Relaxed structures: Cmcm HfSi2(010) on Pnma NiSi(001)

4 cells of HfSi2(010) on 3 of NiSi(001), with [101] along [100]; the film is strained by −0.9% and −3.1% in the plane and +1.9% along its normal. The learned potential PET-MAD placed the film on the substrate, for up to three pairs of terminations. DFT then relaxed up to 6 Å on each side of the interface, with the rest of the substrate held and the rest of the film rigid, and the same atoms of each slab alone.

The interface (16 Hf, 30 Ni and 62 Si atoms), relaxed in r2SCAN+rVV10:
108
Lattice="0 5.109 0 -9.9855 0 0 0 0 40.96" pbc="T T F"
Si -7.488 0.936 6.766
Si -4.159 0.936 6.766
Si -0.831 0.936 6.766
Ni -9.154 2.421 7.183
Ni -5.825 2.421 7.183
Ni -2.497 2.421 7.183
Ni -9.153 5.022 7.845
Ni -5.824 5.022 7.845
Ni -2.496 5.022 7.845
Si -7.489 3.463 8.32
Si -4.161 3.463 8.32
Si -0.832 3.463 8.32
Si -9.153 1.612 9.338
Si -5.825 1.612 9.338
Si -2.496 1.612 9.338
Ni -7.489 0.024 9.893
Ni -4.161 0.024 9.893
Ni -0.832 0.024 9.893
Ni -7.489 2.599 10.553
Ni -4.161 2.599 10.553
Ni -0.832 2.599 10.553
Si -9.153 4.193 11.15
Si -5.824 4.193 11.15
Si -2.496 4.193 11.15
Si -7.489 0.914 12.065
Si -4.161 0.914 12.065
Si -0.832 0.914 12.065
Ni -9.153 2.513 12.653
Ni -5.825 2.513 12.653
Ni -2.496 2.513 12.653
Ni -9.153 5.068 13.335
Ni -5.825 5.068 13.335
Ni -2.496 5.068 13.335
Si -7.489 3.469 13.924
Si -4.161 3.469 13.924
Si -0.832 3.469 13.924
Si -9.164 1.642 14.851
Si -5.825 1.624 14.873
Si -2.485 1.641 14.852
Ni -7.534 0.037 15.432
Ni -4.117 0.037 15.432
Ni -0.831 0.03 15.474
Ni -7.495 2.586 16.105
Ni -4.154 2.586 16.105
Ni -0.832 2.593 16.115
Si -5.825 4.153 16.633
Si -9.16 4.202 16.775
Si -2.489 4.203 16.773
Si -7.507 0.91 17.648
Si -4.142 0.911 17.646
Si -0.832 0.963 17.678
Ni -9.067 2.5 18.225
Ni -5.825 2.527 18.247
Ni -2.581 2.501 18.223
Ni -5.823 5.038 18.691
Ni -9.212 5.077 18.999
Ni -2.441 5.077 18.998
Si -0.83 3.132 19.526
Si -7.412 3.65 19.549
Si -4.238 3.646 19.549
Si -8.708 1.892 20.514
Si -2.933 1.889 20.506
Si -0.834 4.978 20.933
Si -5.826 4.946 20.968
Hf -5.828 2.291 21.813
Hf -8.347 4.772 21.935
Hf -3.303 4.773 21.934
Hf -0.833 2.33 22.086
Si -7.07 0.985 24.008
Si -4.584 0.984 24.017
Si -7.065 3.511 24.026
Si -4.588 3.511 24.018
Si -9.558 0.972 24.073
Si -2.095 0.972 24.066
Si -9.556 3.555 24.088
Si -2.097 3.555 24.095
Hf -8.323 2.256 26.199
Hf -3.33 2.256 26.199
Hf -5.827 4.811 26.199
Hf -0.834 4.811 26.199
Si -5.826 2.255 27.005
Si -0.834 2.255 27.005
Si -8.323 4.81 27.005
Si -3.33 4.81 27.005
Si -9.568 0.981 28.563
Si -4.576 0.981 28.563
Si -7.072 3.535 28.563
Si -2.079 3.535 28.563
Hf -7.072 0.98 29.368
Hf -2.08 0.98 29.368
Hf -9.569 3.534 29.368
Hf -4.576 3.534 29.368
Si -8.322 2.259 31.491
Si -5.825 2.262 31.485
Si -3.329 2.259 31.491
Si -0.832 2.262 31.485
Si -8.321 4.817 31.485
Si -5.825 4.814 31.491
Si -3.328 4.817 31.485
Si -0.833 4.814 31.491
Hf -9.573 0.982 33.578
Hf -4.581 0.982 33.578
Hf -7.077 3.536 33.578
Hf -2.084 3.536 33.578
Si -7.077 0.981 34.323
Si -2.084 0.981 34.323
Si -9.574 3.536 34.323
Si -4.581 3.536 34.323

The strained slab of Cmcm HfSi2(010) alone (16 Hf and 32 Si atoms), relaxed in r2SCAN+rVV10:
48
Lattice="0 5.109 0 -9.9855 0 0 0 0 26.88" pbc="T T F"
Si -8.319 2.213 6.865
Si -3.326 2.213 6.865
Si -5.823 4.768 6.866
Si -0.83 4.768 6.868
Hf -5.823 2.213 7.61
Hf -0.83 2.213 7.61
Hf -8.319 4.768 7.61
Hf -3.326 4.768 7.61
Si -9.568 0.935 9.724
Si -7.071 0.935 9.724
Si -4.575 0.935 9.724
Si -2.078 0.935 9.724
Si -9.568 3.49 9.724
Si -7.071 3.49 9.725
Si -4.575 3.49 9.724
Si -2.078 3.49 9.724
Hf -8.319 2.212 11.854
Hf -3.326 2.212 11.854
Hf -5.822 4.767 11.854
Hf -0.83 4.767 11.854
Si -5.822 2.212 12.659
Si -0.829 2.212 12.659
Si -8.319 4.766 12.659
Si -3.326 4.766 12.659
Si -9.564 0.937 14.217
Si -4.572 0.937 14.217
Si -7.068 3.491 14.217
Si -2.075 3.491 14.217
Hf -7.068 0.936 15.022
Hf -2.076 0.936 15.022
Hf -9.565 3.491 15.022
Hf -4.572 3.491 15.022
Si -8.318 2.216 17.146
Si -5.821 2.218 17.14
Si -3.325 2.216 17.146
Si -0.828 2.218 17.14
Si -8.317 4.773 17.14
Si -5.821 4.77 17.146
Si -3.324 4.773 17.14
Si -0.829 4.77 17.146
Hf -9.569 0.938 19.233
Hf -4.577 0.938 19.233
Hf -7.073 3.493 19.233
Hf -2.08 3.493 19.233
Si -7.073 0.937 19.977
Si -2.08 0.937 19.977
Si -9.569 3.492 19.977
Si -4.577 3.492 19.977

The interface (16 Hf, 30 Ni and 62 Si atoms), relaxed in r2SCAN+rVV10:
108
Lattice="0 5.109 0 -9.9855 0 0 0 0 40.32" pbc="T T F"
Si -7.488 0.936 6.708
Si -4.159 0.936 6.708
Si -0.831 0.936 6.708
Ni -9.154 2.421 7.124
Ni -5.825 2.421 7.124
Ni -2.497 2.421 7.124
Ni -9.153 5.022 7.787
Ni -5.824 5.022 7.787
Ni -2.496 5.022 7.787
Si -7.489 3.463 8.262
Si -4.161 3.463 8.262
Si -0.832 3.463 8.262
Si -9.153 1.612 9.279
Si -5.825 1.612 9.279
Si -2.496 1.612 9.279
Ni -7.489 0.024 9.834
Ni -4.161 0.024 9.834
Ni -0.832 0.024 9.834
Ni -7.489 2.599 10.495
Ni -4.161 2.599 10.495
Ni -0.832 2.599 10.495
Si -9.153 4.193 11.092
Si -5.824 4.193 11.092
Si -2.496 4.193 11.092
Si -7.489 0.914 12.006
Si -4.161 0.914 12.006
Si -0.832 0.914 12.006
Ni -9.153 2.513 12.595
Ni -5.825 2.513 12.595
Ni -2.496 2.513 12.595
Ni -9.153 5.068 13.277
Ni -5.825 5.068 13.277
Ni -2.496 5.068 13.277
Si -7.489 3.469 13.866
Si -4.161 3.469 13.866
Si -0.832 3.469 13.866
Si -9.083 1.621 14.812
Si -2.552 1.625 14.815
Si -5.821 1.654 14.763
Ni -0.832 0.068 15.298
Ni -4.265 0.024 15.447
Ni -7.375 0.023 15.45
Ni -0.815 2.657 16.039
Ni -7.41 2.568 16.093
Ni -4.225 2.567 16.089
Si -9.069 4.173 16.585
Si -2.57 4.159 16.584
Si -5.819 4.144 16.887
Si -0.832 0.932 17.39
Si -7.409 0.905 17.728
Si -4.231 0.87 17.706
Ni -8.935 2.447 18.209
Ni -2.776 2.451 18.289
Si -0.857 3.433 18.277
Ni -5.721 2.543 18.498
Ni -9.353 5.063 18.744
Ni -2.304 5.088 18.74
Ni -5.844 5.094 19.059
Si -7.689 3.743 19.552
Si -3.957 3.806 19.599
Si -0.83 1.316 20.052
Hf -8.256 1.169 20.913
Hf -3.429 1.217 20.925
Hf -0.862 3.806 20.972
Hf -5.838 3.684 21.367
Si -5.846 1.14 21.841
Si -8.401 3.685 21.917
Si -3.294 3.794 21.945
Si -9.707 0.102 23.046
Si -1.967 2.297 23.061
Si -7.083 2.427 23.437
Si -4.611 5.05 23.452
Hf -4.52 2.48 24.149
Hf -9.588 2.534 24.158
Hf -7.158 5 24.155
Hf -2.089 4.973 24.154
Si -8.341 1.192 26.282
Si -5.844 1.193 26.281
Si -3.348 1.192 26.282
Si -0.851 1.193 26.281
Si -8.341 3.748 26.281
Si -5.845 3.747 26.282
Si -3.348 3.748 26.281
Si -0.852 3.747 26.282
Hf -7.095 2.471 28.404
Hf -2.102 2.471 28.404
Hf -9.591 5.025 28.404
Hf -4.599 5.025 28.404
Si -9.591 2.47 29.209
Si -4.598 2.47 29.209
Si -7.095 5.024 29.209
Si -2.102 5.024 29.209
Si -8.342 1.195 30.779
Si -3.349 1.195 30.779
Si -5.845 3.749 30.779
Si -0.853 3.749 30.779
Hf -5.845 1.194 31.495
Hf -0.852 1.194 31.495
Hf -8.341 3.749 31.495
Hf -3.349 3.749 31.495
Si -9.587 2.47 33.66
Si -7.092 2.477 33.672
Si -4.594 2.47 33.66
Si -2.1 2.477 33.672
Si -9.589 5.031 33.672
Si -7.09 5.024 33.66
Si -4.596 5.031 33.672
Si -2.098 5.024 33.66

The strained slab of Cmcm HfSi2(010) alone (16 Hf and 32 Si atoms), relaxed in r2SCAN+rVV10:
48
Lattice="0 5.109 0 -9.9855 0 0 0 0 26.88" pbc="T T F"
Si -5.805 1.226 6.764
Si -0.813 1.226 6.761
Hf -8.302 1.226 7.632
Hf -3.309 1.226 7.632
Hf -5.804 3.781 7.595
Hf -0.812 3.781 7.594
Si -8.301 3.78 8.403
Si -3.308 3.78 8.403
Si -9.692 0.083 9.653
Si -4.699 0.083 9.652
Si -6.91 2.368 9.652
Si -1.917 2.368 9.652
Hf -9.476 2.571 10.653
Hf -4.484 2.571 10.653
Hf -7.125 4.989 10.653
Hf -2.133 4.989 10.653
Si -8.301 1.225 12.78
Si -5.804 1.226 12.778
Si -3.308 1.225 12.78
Si -0.811 1.226 12.778
Si -8.3 3.78 12.778
Si -5.804 3.78 12.78
Si -3.307 3.78 12.778
Si -0.811 3.78 12.78
Hf -7.055 2.503 14.901
Hf -2.062 2.503 14.901
Hf -9.551 5.058 14.901
Hf -4.558 5.058 14.901
Si -9.551 2.502 15.707
Si -4.558 2.502 15.707
Si -7.054 5.057 15.707
Si -2.062 5.057 15.707
Si -8.301 1.227 17.276
Si -3.309 1.227 17.276
Si -5.805 3.782 17.276
Si -0.812 3.782 17.276
Hf -5.805 1.227 17.992
Hf -0.812 1.227 17.992
Hf -8.301 3.781 17.992
Hf -3.308 3.781 17.992
Si -9.546 2.502 20.158
Si -7.052 2.509 20.169
Si -4.553 2.502 20.158
Si -2.059 2.509 20.169
Si -9.548 5.064 20.169
Si -7.05 5.057 20.158
Si -4.556 5.064 20.169
Si -2.057 5.057 20.158

The interface (16 Hf, 30 Ni and 62 Si atoms), relaxed in r2SCAN+rVV10:
108
Lattice="0 5.109 0 -9.9855 0 0 0 0 40.32" pbc="T T F"
Si -7.488 0.936 6.799
Si -4.159 0.936 6.799
Si -0.831 0.936 6.799
Ni -9.154 2.421 7.215
Ni -5.825 2.421 7.215
Ni -2.497 2.421 7.215
Ni -9.153 5.022 7.878
Ni -5.824 5.022 7.878
Ni -2.496 5.022 7.878
Si -7.489 3.463 8.353
Si -4.161 3.463 8.353
Si -0.832 3.463 8.353
Si -9.153 1.612 9.37
Si -5.825 1.612 9.37
Si -2.496 1.612 9.37
Ni -7.489 0.024 9.925
Ni -4.161 0.024 9.925
Ni -0.832 0.024 9.925
Ni -7.489 2.599 10.586
Ni -4.161 2.599 10.586
Ni -0.832 2.599 10.586
Si -9.153 4.193 11.183
Si -5.824 4.193 11.183
Si -2.496 4.193 11.183
Si -7.489 0.914 12.097
Si -4.161 0.914 12.097
Si -0.832 0.914 12.097
Ni -9.153 2.513 12.686
Ni -5.825 2.513 12.686
Ni -2.496 2.513 12.686
Ni -9.153 5.068 13.368
Ni -5.825 5.068 13.368
Ni -2.496 5.068 13.368
Si -7.489 3.469 13.957
Si -4.161 3.469 13.957
Si -0.832 3.469 13.957
Si -9.112 1.632 14.881
Si -5.868 1.63 14.88
Si -2.498 1.626 14.89
Ni -4.223 0.039 15.498
Ni -0.771 0.039 15.497
Ni -7.493 5.103 15.574
Ni -4.206 2.591 16.072
Ni -0.792 2.593 16.072
Ni -7.486 2.536 16.222
Si -2.498 4.242 16.653
Si -9.154 4.107 16.846
Si -5.828 4.109 16.848
Si -4.199 0.994 17.682
Si -0.795 0.999 17.678
Si -7.494 0.778 17.81
Ni -2.5 2.463 17.914
Ni -8.905 2.461 18.512
Ni -6.085 2.459 18.523
Ni -2.489 5.026 18.933
Ni -9.393 5.007 19.018
Ni -5.602 5.004 19.01
Si -4.063 3.243 19.214
Si -0.935 3.235 19.218
Si -7.496 3.879 19.591
Si -3.751 5.048 21.061
Si -1.242 5.047 21.066
Si -8.766 2.377 21.184
Si -6.215 2.368 21.17
Si -8.787 5.015 21.301
Si -6.197 5.013 21.299
Si -3.757 2.414 21.367
Si -1.244 2.416 21.371
Hf -7.493 1.168 23.335
Hf -2.496 1.148 23.396
Hf -4.998 3.717 23.356
Hf -0.004 3.724 23.36
Si -4.997 1.161 24.173
Si -0.002 1.167 24.167
Si -7.494 3.712 24.155
Si -2.5 3.714 24.174
Si -6.246 2.44 25.73
Si -1.25 2.433 25.735
Si -8.738 4.993 25.729
Si -3.749 4.99 25.741
Hf -8.74 2.437 26.507
Hf -3.748 2.437 26.507
Hf -6.244 4.992 26.507
Hf -1.251 4.992 26.507
Si -7.492 1.158 28.629
Si -4.995 1.159 28.628
Si -2.499 1.158 28.629
Si -0.003 1.159 28.628
Si -7.492 3.713 28.628
Si -4.996 3.712 28.629
Si -2.499 3.713 28.628
Si -0.003 3.712 28.629
Hf -6.245 2.436 30.721
Hf -1.253 2.436 30.721
Hf -8.742 4.99 30.721
Hf -3.749 4.99 30.721
Si -8.742 2.434 31.603
Si -3.749 2.434 31.603
Si -6.245 4.989 31.603
Si -1.252 4.989 31.603
Si -7.497 1.158 33.366
Si -2.504 1.158 33.366
Si -5 3.712 33.366
Si -0.007 3.712 33.366
Hf -4.998 1.158 33.632
Hf -0.006 1.158 33.632
Hf -7.495 3.713 33.632
Hf -2.502 3.713 33.632

The strained slab of Cmcm HfSi2(010) alone (16 Hf and 32 Si atoms), relaxed in r2SCAN+rVV10:
48
Lattice="0 5.109 0 -9.9855 0 0 0 0 25.6" pbc="T T F"
Si -8.741 2.402 6.558
Si -6.244 2.402 6.563
Si -3.748 2.402 6.558
Si -1.252 2.402 6.563
Si -8.741 4.956 6.563
Si -6.245 4.957 6.558
Si -3.748 4.956 6.563
Si -1.252 4.957 6.558
Hf -7.493 1.125 8.789
Hf -2.5 1.125 8.789
Hf -4.996 3.679 8.789
Hf -0.004 3.679 8.789
Si -4.996 1.125 9.461
Si -0.003 1.125 9.461
Si -7.493 3.679 9.461
Si -2.5 3.679 9.461
Si -6.245 2.402 11.054
Si -1.252 2.402 11.054
Si -8.741 4.957 11.054
Si -3.748 4.957 11.054
Hf -8.741 2.402 11.868
Hf -3.748 2.402 11.868
Hf -6.245 4.957 11.868
Hf -1.252 4.957 11.868
Si -7.493 1.123 13.991
Si -4.996 1.123 13.989
Si -2.5 1.123 13.991
Si -0.003 1.123 13.989
Si -7.492 3.678 13.989
Si -4.997 3.677 13.991
Si -2.5 3.678 13.989
Si -0.004 3.677 13.991
Hf -6.246 2.4 16.083
Hf -1.254 2.4 16.083
Hf -8.743 4.955 16.083
Hf -3.75 4.955 16.083
Si -8.742 2.399 16.964
Si -3.75 2.399 16.964
Si -6.246 4.954 16.964
Si -1.253 4.954 16.964
Si -7.497 1.123 18.727
Si -2.505 1.123 18.727
Si -5.001 3.677 18.727
Si -0.008 3.677 18.727
Hf -4.999 1.123 18.993
Hf -0.007 1.123 18.993
Hf -7.496 3.678 18.993
Hf -2.503 3.678 18.993
